Relaxed structures from a DFT study of an adlayer of TaCp on N-terminated ε-TaN(10-11)

They can include metastable forms and reference structures, such as a clean host or a free molecule. Learned potentials proposed many of the starting structures, and made any amorphous part.

A slab (C15H15N84Ta87), relaxed in rev-vdW-DF2 with the first 98 atoms held:
201
Lattice="14.9646 0 0 -5.2147 13.088 0 0 0 27.5" pbc="T T F"
N 11.251 1.442 6
N 1.955 3.312 6
N 7.623 5.182 6
N -1.673 7.051 6
N 3.996 8.921 6
N 9.664 10.791 6
N 0.368 12.661 6
Ta 7.607 0.112 6.553
Ta 13.276 1.981 6.553
Ta 3.98 3.851 6.553
Ta 9.648 5.721 6.553
Ta 0.352 7.59 6.553
Ta 6.02 9.46 6.553
Ta -3.276 11.33 6.553
N 3.023 0.073 6.961
Ta 1.599 1.541 6.961
N 8.692 1.943 6.961
Ta 7.267 3.411 6.961
N -0.604 3.812 6.961
Ta -2.029 5.281 6.961
N 5.064 5.682 6.961
Ta 3.64 7.15 6.961
N 10.732 7.552 6.961
Ta 9.308 9.02 6.961
N 1.436 9.422 6.961
Ta 0.012 10.89 6.961
N 7.105 11.291 6.961
Ta 5.68 12.76 6.961
Ta 4.886 1.101 7.369
Ta 10.555 2.971 7.369
Ta 1.259 4.841 7.369
Ta 6.927 6.711 7.369
Ta -2.369 8.58 7.369
Ta 3.3 10.45 7.369
Ta 8.968 12.32 7.369
N -0.182 1.239 7.922
N 5.487 3.109 7.922
N 11.155 4.979 7.922
N 1.859 6.848 7.922
N 7.527 8.718 7.922
N -1.769 10.588 7.922
N 3.9 12.457 7.922
N 6.716 0.673 8.447
N 12.385 2.542 8.447
N 3.089 4.412 8.447
N 8.757 6.282 8.447
N -0.539 8.151 8.447
N 5.129 10.021 8.447
N -4.167 11.891 8.447
Ta 8.741 1.212 9
Ta -0.555 3.081 9
Ta 5.113 4.951 9
Ta 10.782 6.821 9
Ta 1.486 8.69 9
Ta 7.154 10.56 9
Ta -2.142 12.43 9
Ta 12.029 0.772 9.408
N 4.157 1.173 9.408
Ta 2.733 2.641 9.408
N 9.826 3.043 9.408
Ta 8.401 4.511 9.408
N 0.529 4.912 9.408
Ta -0.895 6.381 9.408
N 6.198 6.782 9.408
Ta 4.773 8.251 9.408
N -3.098 8.652 9.408
Ta 10.442 10.12 9.408
N 2.57 10.521 9.408
Ta 1.146 11.99 9.408
N 8.239 12.391 9.408
Ta 0.352 0.332 9.816
Ta 6.02 2.201 9.816
Ta 11.689 4.071 9.816
Ta 2.393 5.941 9.816
Ta 8.061 7.811 9.816
Ta -1.235 9.68 9.816
Ta 4.433 11.55 9.816
N 10.248 0.469 10.369
N 0.952 2.339 10.369
N 6.62 4.209 10.369
N 12.289 6.078 10.369
N 2.993 7.948 10.369
N 8.661 9.818 10.369
N -0.635 11.688 10.369
N 7.85 1.772 10.894
N -1.446 3.642 10.894
N 4.223 5.512 10.894
N 9.891 7.382 10.894
N 0.595 9.251 10.894
N 6.263 11.121 10.894
N -3.033 12.991 10.894
Ta 4.206 0.442 11.447
Ta 9.875 2.312 11.447
Ta 0.579 4.181 11.447
Ta 6.247 6.051 11.447
Ta -3.049 7.921 11.447
Ta 2.619 9.79 11.447
Ta 8.288 11.66 11.447
N 14.592 0.411 11.842
N 7.341 7.885 11.839
N -1.966 9.766 11.832
N 3.709 11.62 11.849
Ta 7.506 -0.001 11.854
Ta 13.173 1.871 11.86
N 5.296 2.264 11.856
Ta 3.876 3.731 11.857
N 10.966 4.144 11.861
Ta 9.551 5.614 11.864
N 1.672 6.007 11.864
Ta 0.262 7.482 11.861
Ta 5.928 9.348 11.853
Ta -3.394 11.223 11.866
Ta 1.498 1.439 12.274
Ta 7.155 3.293 12.266
Ta 12.831 5.177 12.272
Ta 3.53 7.042 12.266
Ta 9.209 8.908 12.273
Ta -0.081 10.777 12.256
Ta 5.56 12.658 12.27
N 11.386 1.579 12.813
N 2.09 3.441 12.812
N 7.756 5.298 12.789
N -1.528 7.185 12.787
N 4.152 9.046 12.801
N 9.786 10.901 12.809
N 0.507 12.783 12.791
N 3.327 0.952 13.345
N 8.969 2.846 13.34
N -0.324 4.725 13.345
N 5.331 6.559 13.334
N 11.028 8.443 13.341
N 1.76 10.309 13.328
N 7.363 12.171 13.341
Ta 5.426 1.56 13.931
Ta 11.037 3.49 13.941
Ta 1.773 5.339 13.948
Ta 7.349 7.164 13.873
Ta -1.92 9.056 13.866
Ta 3.828 10.932 13.914
Ta 9.387 12.779 13.877
N -0.815 10.855 14.247
Ta 8.568 1.032 14.281
N 0.718 1.567 14.299
Ta -0.776 2.947 14.29
N 6.453 3.394 14.335
Ta 4.944 4.747 14.267
Ta 10.645 6.664 14.311
N 2.817 7.166 14.329
Ta 1.343 8.546 14.294
N 8.445 9.013 14.284
Ta 6.96 10.387 14.298
Ta -2.288 12.269 14.325
N 4.851 12.775 14.33
N 12.128 5.294 14.351
Ta 11.958 0.743 14.614
Ta 8.297 4.487 14.595
Ta -0.973 6.384 14.598
Ta 4.699 8.21 14.611
Ta 2.703 2.53 14.676
Ta 10.41 10.036 14.691
Ta 1.103 11.872 14.658
N 3.206 4.439 15.149
N 6.836 0.661 15.174
N 12.444 2.592 15.166
N 5.2 10.057 15.168
N 8.795 6.349 15.281
N -0.512 8.261 15.289
N -4.156 11.995 15.267
Ta 1.063 0.709 16.15
Ta 8.762 8.181 16.152
Ta -0.497 10.127 16.189
H -4.011 10.344 16.99
H 3.093 3.007 17.076
C 10.121 9.667 17.247
C 2.319 2.274 17.339
H 0.432 3.512 17.405
H 8.316 11.025 17.423
C 0.947 2.592 17.672
C 8.787 10.073 17.66
H 2.246 10.496 17.685
H 11.296 7.802 17.787
C 10.353 8.338 17.827
H 3.571 0.487 17.895
C 2.6 0.97 17.917
C 1.191 10.382 17.919
H 0.474 12.502 17.985
H 0.956 8.159 18.09
C 0.25 11.442 18.084
C 0.515 9.151 18.161
C 0.386 1.473 18.342
C 8.201 8.991 18.369
C -1.013 10.858 18.397
C 1.411 0.496 18.535
C 9.174 7.957 18.524
C -0.845 9.437 18.459
H -1.94 11.39 18.591
H 14.319 1.385 18.673
H -1.619 8.714 18.701
H 7.182 8.963 18.747
H 9.008 7.01 19.032
H -3.941 12.624 19.031

A slab (C15H15N84Ta87), relaxed in rev-vdW-DF2 with the first 98 atoms held:
201
Lattice="14.9646 0 0 -5.2147 13.088 0 0 0 27.5" pbc="T T F"
N 11.251 1.442 6
N 1.955 3.312 6
N 7.623 5.182 6
N -1.673 7.051 6
N 3.996 8.921 6
N 9.664 10.791 6
N 0.368 12.661 6
Ta 7.607 0.112 6.553
Ta 13.276 1.981 6.553
Ta 3.98 3.851 6.553
Ta 9.648 5.721 6.553
Ta 0.352 7.59 6.553
Ta 6.02 9.46 6.553
Ta -3.276 11.33 6.553
N 3.023 0.073 6.961
Ta 1.599 1.541 6.961
N 8.692 1.943 6.961
Ta 7.267 3.411 6.961
N -0.604 3.812 6.961
Ta -2.029 5.281 6.961
N 5.064 5.682 6.961
Ta 3.64 7.15 6.961
N 10.732 7.552 6.961
Ta 9.308 9.02 6.961
N 1.436 9.422 6.961
Ta 0.012 10.89 6.961
N 7.105 11.291 6.961
Ta 5.68 12.76 6.961
Ta 4.886 1.101 7.369
Ta 10.555 2.971 7.369
Ta 1.259 4.841 7.369
Ta 6.927 6.711 7.369
Ta -2.369 8.58 7.369
Ta 3.3 10.45 7.369
Ta 8.968 12.32 7.369
N -0.182 1.239 7.922
N 5.487 3.109 7.922
N 11.155 4.979 7.922
N 1.859 6.848 7.922
N 7.527 8.718 7.922
N -1.769 10.588 7.922
N 3.9 12.457 7.922
N 6.716 0.673 8.447
N 12.385 2.542 8.447
N 3.089 4.412 8.447
N 8.757 6.282 8.447
N -0.539 8.151 8.447
N 5.129 10.021 8.447
N -4.167 11.891 8.447
Ta 8.741 1.212 9
Ta -0.555 3.081 9
Ta 5.113 4.951 9
Ta 10.782 6.821 9
Ta 1.486 8.69 9
Ta 7.154 10.56 9
Ta -2.142 12.43 9
Ta 12.029 0.772 9.408
N 4.157 1.173 9.408
Ta 2.733 2.641 9.408
N 9.826 3.043 9.408
Ta 8.401 4.511 9.408
N 0.529 4.912 9.408
Ta -0.895 6.381 9.408
N 6.198 6.782 9.408
Ta 4.773 8.251 9.408
N -3.098 8.652 9.408
Ta 10.442 10.12 9.408
N 2.57 10.521 9.408
Ta 1.146 11.99 9.408
N 8.239 12.391 9.408
Ta 0.352 0.332 9.816
Ta 6.02 2.201 9.816
Ta 11.689 4.071 9.816
Ta 2.393 5.941 9.816
Ta 8.061 7.811 9.816
Ta -1.235 9.68 9.816
Ta 4.433 11.55 9.816
N 10.248 0.469 10.369
N 0.952 2.339 10.369
N 6.62 4.209 10.369
N 12.289 6.078 10.369
N 2.993 7.948 10.369
N 8.661 9.818 10.369
N -0.635 11.688 10.369
N 7.85 1.772 10.894
N -1.446 3.642 10.894
N 4.223 5.512 10.894
N 9.891 7.382 10.894
N 0.595 9.251 10.894
N 6.263 11.121 10.894
N -3.033 12.991 10.894
Ta 4.206 0.442 11.447
Ta 9.875 2.312 11.447
Ta 0.579 4.181 11.447
Ta 6.247 6.051 11.447
Ta -3.049 7.921 11.447
Ta 2.619 9.79 11.447
Ta 8.288 11.66 11.447
N 14.588 0.421 11.835
N 5.297 2.268 11.849
N 10.962 4.15 11.84
N 3.714 11.625 11.839
Ta 7.515 -0.001 11.854
Ta 13.159 1.875 11.869
Ta 3.881 3.736 11.852
Ta 9.544 5.611 11.86
N 1.668 6.004 11.854
Ta 0.248 7.471 11.858
N 7.337 7.883 11.86
Ta 5.924 9.353 11.863
N -1.956 9.746 11.865
Ta -3.366 11.222 11.863
Ta 1.51 1.435 12.261
Ta 7.146 3.307 12.27
Ta 12.832 5.177 12.272
Ta 3.527 7.035 12.264
Ta 9.2 8.915 12.268
Ta -0.097 10.779 12.267
Ta 5.581 12.649 12.273
N 11.374 1.551 12.81
N 2.102 3.432 12.795
N 7.757 5.316 12.813
N -1.539 7.178 12.813
N 4.129 9.039 12.789
N 9.806 10.92 12.785
N 0.524 12.783 12.801
N 3.343 0.954 13.325
N 8.949 2.823 13.341
N -0.301 4.697 13.346
N 5.34 6.587 13.336
N 11.011 8.466 13.34
N 1.705 10.297 13.336
N 7.403 12.188 13.342
Ta 5.411 1.581 13.915
Ta 10.975 3.425 13.873
Ta 1.802 5.299 13.93
Ta 7.405 7.225 13.941
Ta -1.855 9.071 13.949
Ta 3.724 10.903 13.874
Ta 9.425 12.793 13.87
Ta 8.544 1.038 14.296
N 0.762 1.54 14.266
Ta -0.709 2.933 14.32
N 6.439 3.424 14.332
Ta 4.947 4.776 14.272
N 12.051 5.308 14.292
Ta 10.557 6.688 14.286
N 2.824 7.134 14.332
Ta 1.315 8.484 14.273
Ta 7.022 10.405 14.31
N -0.806 10.895 14.333
Ta -2.278 12.276 14.297
N 4.818 12.754 14.289
N 8.495 9.023 14.352
Ta 8.329 4.482 14.614
Ta 4.668 8.229 14.595
Ta 10.35 10.107 14.596
Ta 1.072 11.946 14.612
Ta 11.994 0.686 14.695
Ta 2.715 2.515 14.667
Ta -0.941 6.268 14.677
N 6.787 0.705 15.169
N 3.214 4.424 15.158
N 8.812 6.332 15.167
N -0.423 8.16 15.159
N 12.406 2.654 15.278
N 5.174 10.089 15.279
N -4.132 11.969 15.307
Ta 1.113 0.729 16.159
Ta 12.312 4.458 16.151
Ta 5.14 11.919 16.156
H 3.571 2.569 16.922
H 12.479 1.056 17.007
H -1.055 7.013 17.249
H 11.194 7.174 17.246
C 11.668 0.351 17.254
C 2.694 1.996 17.273
H 9.822 1.656 17.419
H 1.089 3.541 17.495
C -1.746 6.198 17.473
C 11.784 6.323 17.581
C 10.319 0.718 17.658
C 1.446 2.545 17.739
H -1.572 13.075 17.69
C 2.78 0.639 17.793
H 7.686 11.62 17.813
C 6.723 12.12 17.839
C -1.388 4.949 18.115
C 11.28 5.149 18.212
H -0.375 4.601 18.281
C 0.737 1.519 18.416
H 10.232 4.934 18.405
C 4.549 12.708 18.37
C 1.58 0.364 18.503
C 5.551 11.705 18.53
C 12.386 4.323 18.573
H 3.529 12.65 18.743
H -0.265 1.603 18.83
H 5.411 10.753 19.038
H -3.891 12.517 18.994
H 12.316 3.354 19.064

A slab (C20H20N84Ta88), relaxed in rev-vdW-DF2 with the first 98 atoms held:
212
Lattice="14.9646 0 0 -5.2147 13.088 0 0 0 27.5" pbc="T T F"
N 11.251 1.442 6
N 1.955 3.312 6
N 7.623 5.182 6
N -1.673 7.051 6
N 3.996 8.921 6
N 9.664 10.791 6
N 0.368 12.661 6
Ta 7.607 0.112 6.553
Ta 13.276 1.981 6.553
Ta 3.98 3.851 6.553
Ta 9.648 5.721 6.553
Ta 0.352 7.59 6.553
Ta 6.02 9.46 6.553
Ta -3.276 11.33 6.553
N 3.023 0.073 6.961
Ta 1.599 1.541 6.961
N 8.692 1.943 6.961
Ta 7.267 3.411 6.961
N -0.604 3.812 6.961
Ta -2.029 5.281 6.961
N 5.064 5.682 6.961
Ta 3.64 7.15 6.961
N 10.732 7.552 6.961
Ta 9.308 9.02 6.961
N 1.436 9.422 6.961
Ta 0.012 10.89 6.961
N 7.105 11.291 6.961
Ta 5.68 12.76 6.961
Ta 4.886 1.101 7.369
Ta 10.555 2.971 7.369
Ta 1.259 4.841 7.369
Ta 6.927 6.711 7.369
Ta -2.369 8.58 7.369
Ta 3.3 10.45 7.369
Ta 8.968 12.32 7.369
N -0.182 1.239 7.922
N 5.487 3.109 7.922
N 11.155 4.979 7.922
N 1.859 6.848 7.922
N 7.527 8.718 7.922
N -1.769 10.588 7.922
N 3.9 12.457 7.922
N 6.716 0.673 8.447
N 12.385 2.542 8.447
N 3.089 4.412 8.447
N 8.757 6.282 8.447
N -0.539 8.151 8.447
N 5.129 10.021 8.447
N -4.167 11.891 8.447
Ta 8.741 1.212 9
Ta -0.555 3.081 9
Ta 5.113 4.951 9
Ta 10.782 6.821 9
Ta 1.486 8.69 9
Ta 7.154 10.56 9
Ta -2.142 12.43 9
Ta 12.029 0.772 9.408
N 4.157 1.173 9.408
Ta 2.733 2.641 9.408
N 9.826 3.043 9.408
Ta 8.401 4.511 9.408
N 0.529 4.912 9.408
Ta -0.895 6.381 9.408
N 6.198 6.782 9.408
Ta 4.773 8.251 9.408
N -3.098 8.652 9.408
Ta 10.442 10.12 9.408
N 2.57 10.521 9.408
Ta 1.146 11.99 9.408
N 8.239 12.391 9.408
Ta 0.352 0.332 9.816
Ta 6.02 2.201 9.816
Ta 11.689 4.071 9.816
Ta 2.393 5.941 9.816
Ta 8.061 7.811 9.816
Ta -1.235 9.68 9.816
Ta 4.433 11.55 9.816
N 10.248 0.469 10.369
N 0.952 2.339 10.369
N 6.62 4.209 10.369
N 12.289 6.078 10.369
N 2.993 7.948 10.369
N 8.661 9.818 10.369
N -0.635 11.688 10.369
N 7.85 1.772 10.894
N -1.446 3.642 10.894
N 4.223 5.512 10.894
N 9.891 7.382 10.894
N 0.595 9.251 10.894
N 6.263 11.121 10.894
N -3.033 12.991 10.894
Ta 4.206 0.442 11.447
Ta 9.875 2.312 11.447
Ta 0.579 4.181 11.447
Ta 6.247 6.051 11.447
Ta -3.049 7.921 11.447
Ta 2.619 9.79 11.447
Ta 8.288 11.66 11.447
N 1.667 6.021 11.84
N 7.335 7.899 11.837
N -1.957 9.762 11.834
N 3.706 11.629 11.837
N 14.594 0.399 11.853
Ta 13.171 1.863 11.861
N 5.3 2.272 11.86
Ta 3.885 3.744 11.861
N 10.972 4.135 11.864
Ta 9.563 5.611 11.862
Ta 0.252 7.484 11.857
Ta 5.909 9.355 11.871
Ta -3.375 11.221 11.856
Ta 2.282 13.086 11.86
Ta 1.488 1.436 12.27
Ta 7.16 3.304 12.264
Ta 12.83 5.165 12.266
Ta 3.544 7.036 12.261
Ta 9.212 8.919 12.27
Ta -0.09 10.787 12.277
Ta 5.577 12.652 12.267
N 11.383 1.567 12.81
N 2.09 3.446 12.792
N 7.772 5.306 12.78
N -1.528 7.169 12.793
N 4.122 9.036 12.799
N 9.813 10.91 12.811
N 0.497 12.786 12.824
N 3.297 0.983 13.339
N 8.971 2.85 13.338
N -0.336 4.701 13.349
N 5.375 6.588 13.342
N 11.029 8.437 13.328
N 1.725 10.297 13.347
N 7.408 12.172 13.339
Ta 5.377 1.613 13.94
Ta 11.07 3.456 13.945
Ta 1.681 5.313 13.879
Ta 7.393 7.169 13.869
Ta -1.922 9.044 13.865
Ta 3.752 10.902 13.871
Ta 9.499 12.79 13.924
N 2.807 7.104 14.242
Ta 8.519 1.056 14.278
N 0.785 1.551 14.331
Ta -0.73 2.885 14.28
N 6.446 3.422 14.339
Ta 4.964 4.807 14.297
N 12.127 5.263 14.346
Ta 10.664 6.656 14.305
Ta 1.354 8.529 14.339
N 8.461 9.025 14.3
Ta 6.996 10.414 14.323
N -0.849 10.905 14.319
Ta -2.345 12.277 14.29
N 4.811 12.774 14.29
Ta 2.654 2.651 14.599
Ta 8.304 4.484 14.59
Ta -0.999 6.362 14.608
Ta 11.989 0.658 14.664
Ta 4.707 8.163 14.691
Ta 10.421 10.004 14.692
Ta 1.123 11.89 14.693
N 6.792 0.737 15.147
N 12.495 2.538 15.173
N -4.069 11.94 15.157
N 3.123 4.529 15.274
N 8.812 6.334 15.296
N -0.529 8.227 15.291
N 5.15 10.111 15.332
Ta 3.089 6.413 16.198
Ta 8.817 8.158 16.163
Ta -0.493 10.021 16.174
Ta 5.094 11.944 16.165
H -4.092 10.436 17.032
H 1.488 12.404 17.029
H 11.252 1.738 17.222
C 10.129 9.665 17.285
C 0.721 11.658 17.282
H -1.18 12.88 17.334
C 10.895 0.769 17.564
H 8.663 1.037 17.632
H 8.222 10.845 17.558
C -0.655 11.971 17.618
H 11.461 7.876 17.686
C 9.534 0.412 17.819
H 5.768 6.516 17.805
C 10.482 8.334 17.788
C 8.781 9.937 17.756
H 1.997 9.893 17.889
C 1.022 10.37 17.905
C 4.701 6.476 18.013
C 6.505 12.763 17.991
H 7.591 12.761 17.971
H 4.29 4.279 18.11
H 4.142 8.647 18.093
C 3.923 5.299 18.195
C 3.837 7.605 18.156
C -1.195 10.873 18.334
C 2.575 5.68 18.424
C 2.519 7.112 18.394
C 8.308 8.778 18.433
C 4.306 12.188 18.399
H 1.625 7.709 18.544
C 9.365 7.822 18.501
C 5.659 11.751 18.522
H 1.735 5.01 18.587
C -0.158 9.916 18.558
H -2.222 10.784 18.683
H 3.424 11.651 18.738
H 7.313 8.646 18.854
H 5.983 10.793 18.922
H 9.296 6.838 18.96
H -0.282 8.977 19.094

A slab (C20H20N84Ta88), relaxed in rev-vdW-DF2 with the first 98 atoms held:
212
Lattice="14.9646 0 0 -5.2147 13.088 0 0 0 27.5" pbc="T T F"
N 11.251 1.442 6
N 1.955 3.312 6
N 7.623 5.182 6
N -1.673 7.051 6
N 3.996 8.921 6
N 9.664 10.791 6
N 0.368 12.661 6
Ta 7.607 0.112 6.553
Ta 13.276 1.981 6.553
Ta 3.98 3.851 6.553
Ta 9.648 5.721 6.553
Ta 0.352 7.59 6.553
Ta 6.02 9.46 6.553
Ta -3.276 11.33 6.553
N 3.023 0.073 6.961
Ta 1.599 1.541 6.961
N 8.692 1.943 6.961
Ta 7.267 3.411 6.961
N -0.604 3.812 6.961
Ta -2.029 5.281 6.961
N 5.064 5.682 6.961
Ta 3.64 7.15 6.961
N 10.732 7.552 6.961
Ta 9.308 9.02 6.961
N 1.436 9.422 6.961
Ta 0.012 10.89 6.961
N 7.105 11.291 6.961
Ta 5.68 12.76 6.961
Ta 4.886 1.101 7.369
Ta 10.555 2.971 7.369
Ta 1.259 4.841 7.369
Ta 6.927 6.711 7.369
Ta -2.369 8.58 7.369
Ta 3.3 10.45 7.369
Ta 8.968 12.32 7.369
N -0.182 1.239 7.922
N 5.487 3.109 7.922
N 11.155 4.979 7.922
N 1.859 6.848 7.922
N 7.527 8.718 7.922
N -1.769 10.588 7.922
N 3.9 12.457 7.922
N 6.716 0.673 8.447
N 12.385 2.542 8.447
N 3.089 4.412 8.447
N 8.757 6.282 8.447
N -0.539 8.151 8.447
N 5.129 10.021 8.447
N -4.167 11.891 8.447
Ta 8.741 1.212 9
Ta -0.555 3.081 9
Ta 5.113 4.951 9
Ta 10.782 6.821 9
Ta 1.486 8.69 9
Ta 7.154 10.56 9
Ta -2.142 12.43 9
Ta 12.029 0.772 9.408
N 4.157 1.173 9.408
Ta 2.733 2.641 9.408
N 9.826 3.043 9.408
Ta 8.401 4.511 9.408
N 0.529 4.912 9.408
Ta -0.895 6.381 9.408
N 6.198 6.782 9.408
Ta 4.773 8.251 9.408
N -3.098 8.652 9.408
Ta 10.442 10.12 9.408
N 2.57 10.521 9.408
Ta 1.146 11.99 9.408
N 8.239 12.391 9.408
Ta 0.352 0.332 9.816
Ta 6.02 2.201 9.816
Ta 11.689 4.071 9.816
Ta 2.393 5.941 9.816
Ta 8.061 7.811 9.816
Ta -1.235 9.68 9.816
Ta 4.433 11.55 9.816
N 10.248 0.469 10.369
N 0.952 2.339 10.369
N 6.62 4.209 10.369
N 12.289 6.078 10.369
N 2.993 7.948 10.369
N 8.661 9.818 10.369
N -0.635 11.688 10.369
N 7.85 1.772 10.894
N -1.446 3.642 10.894
N 4.223 5.512 10.894
N 9.891 7.382 10.894
N 0.595 9.251 10.894
N 6.263 11.121 10.894
N -3.033 12.991 10.894
Ta 4.206 0.442 11.447
Ta 9.875 2.312 11.447
Ta 0.579 4.181 11.447
Ta 6.247 6.051 11.447
Ta -3.049 7.921 11.447
Ta 2.619 9.79 11.447
Ta 8.288 11.66 11.447
N 14.592 0.409 11.839
N 1.676 6.01 11.843
N 7.333 7.9 11.834
N 3.712 11.626 11.84
Ta 7.516 0.003 11.856
Ta 13.164 1.865 11.859
N 5.294 2.278 11.852
Ta 3.871 3.741 11.867
N 10.968 4.14 11.861
Ta 9.56 5.615 11.861
Ta 0.261 7.475 11.854
Ta 5.903 9.353 11.867
N -1.961 9.755 11.853
Ta -3.379 11.221 11.865
Ta 1.503 1.431 12.261
Ta 7.158 3.305 12.268
Ta 12.823 5.176 12.27
Ta 3.54 7.039 12.27
Ta 9.22 8.91 12.259
Ta -0.104 10.786 12.271
Ta 5.577 12.654 12.278
N 11.382 1.561 12.827
N 2.081 3.421 12.798
N 7.767 5.313 12.784
N -1.519 7.181 12.802
N 4.118 9.025 12.809
N 9.8 10.906 12.788
N 0.521 12.794 12.804
N 3.333 0.979 13.331
N 8.968 2.855 13.34
N -0.34 4.685 13.344
N 5.362 6.58 13.336
N 11.052 8.453 13.338
N 1.697 10.299 13.345
N 7.393 12.169 13.349
Ta 5.403 1.596 13.927
Ta 11.054 3.466 13.94
Ta 1.69 5.28 13.88
Ta 7.381 7.182 13.871
Ta -1.846 9.071 13.922
Ta 3.722 10.895 13.869
Ta 9.421 12.763 13.874
Ta 8.54 1.073 14.292
N 0.74 1.521 14.266
Ta -0.765 2.886 14.292
Ta 4.986 4.795 14.304
N 12.112 5.297 14.333
Ta 10.646 6.679 14.299
N 2.777 7.131 14.279
Ta 1.289 8.51 14.291
N 8.468 9.016 14.255
Ta 6.995 10.396 14.325
N -0.801 10.908 14.342
Ta -2.265 12.292 14.299
N 4.805 12.769 14.296
N 6.465 3.42 14.355
Ta 8.304 4.511 14.597
Ta -0.968 6.338 14.611
Ta 1.071 11.964 14.613
Ta 11.989 0.66 14.704
Ta 2.691 2.541 14.675
Ta 4.734 8.156 14.694
Ta 10.407 10.032 14.673
N 6.789 0.723 15.171
N 12.462 2.591 15.152
N -0.467 8.191 15.164
N 3.136 4.486 15.271
N 8.794 6.37 15.312
N 5.143 10.121 15.282
N -4.116 11.972 15.286
Ta 1.096 0.728 16.144
Ta 3.111 6.315 16.149
Ta 8.818 8.232 16.152
Ta 5.046 11.917 16.163
H -3.655 10.023 16.862
H 3.361 2.761 16.994
H 5.24 8.502 17.045
H 12.067 1.307 17.14
H 9.383 1.733 17.11
C 10.413 9.495 17.243
C 11.297 0.551 17.337
C 2.541 2.092 17.308
C 4.442 7.786 17.296
H 8.843 11.088 17.407
C 9.878 0.834 17.471
H 2.586 9.064 17.527
H 0.77 3.458 17.607
H 3.693 0.182 17.663
H 11.315 7.479 17.723
C 3.097 8.127 17.733
C 9.176 10.09 17.684
C 2.765 0.733 17.784
C 1.24 2.495 17.794
H 5.687 5.95 17.755
C 4.723 6.446 17.82
C 10.466 8.151 17.801
C 6.322 12.394 18.065
C 4.057 12.845 18.173
H 7.298 11.965 18.262
C 0.648 1.377 18.441
C 2.557 6.999 18.409
C 8.439 9.097 18.382
H 2.993 12.743 18.373
C 1.6 0.312 18.482
C 3.564 5.994 18.51
C 9.256 7.927 18.512
C 5.077 11.936 18.578
H 1.544 6.922 18.798
H 7.433 9.215 18.781
H -0.356 1.348 18.861
H -3.777 12.423 18.933
H 3.436 5.02 18.98
H 8.976 7.015 19.033
H 4.912 11.013 19.132
